Relaxed point defects in BeMoTc2 (Fm-3m)

Each is one defect in a periodic cell, named by the atoms that it adds and removes. Nearby atoms may have rearranged, and its site needn't be the most stable one. Unless it was free, the lattice is the bulk crystal's, which may come from another functional.

One interstitial H atom (Be8HMo8Tc16), relaxed in r2SCAN with the lattice free:
33
Lattice="5.9733 0 -6.0499 -5.9733 -5.9733 0 -5.9733 5.9733 0" pbc="T T T"
Be -0.012 -5.955 -6.041
Be -3.002 -2.966 -6.041
Be 2.971 -2.972 -6.041
Be -0.018 0.018 -6.041
Mo 2.971 0.018 -6.012
Mo -3.002 0.018 -5.786
Tc -1.478 -4.432 -4.544
Tc -4.535 -1.515 -4.5
Tc -1.469 -1.515 -4.5
Tc 1.448 -1.506 -4.544
Tc 1.448 1.541 -4.544
Tc -4.535 1.551 -4.5
Tc -1.469 1.551 -4.5
Tc -1.478 4.468 -4.544
Be 2.971 0.018 -3.273
Mo -3.002 -2.985 -3.012
Mo -6.005 0.018 -3.012
Be -3.002 0.018 -3.023
Mo 0 0.018 -3.012
Mo -3.002 3.02 -3.012
Be -5.989 -2.969 -2.935
Be -5.989 3.004 -2.935
H -8.975 0.018 -1.634
Tc -4.45 -4.508 -1.495
Tc -4.478 -1.458 -1.507
Tc -1.526 -1.458 -1.507
Tc -7.528 -1.43 -1.495
Tc -7.528 1.466 -1.495
Tc -4.478 1.494 -1.507
Tc -1.526 1.494 -1.507
Tc -4.45 4.543 -1.494
Mo -5.989 -2.969 -0.068
Mo -5.989 3.004 -0.068
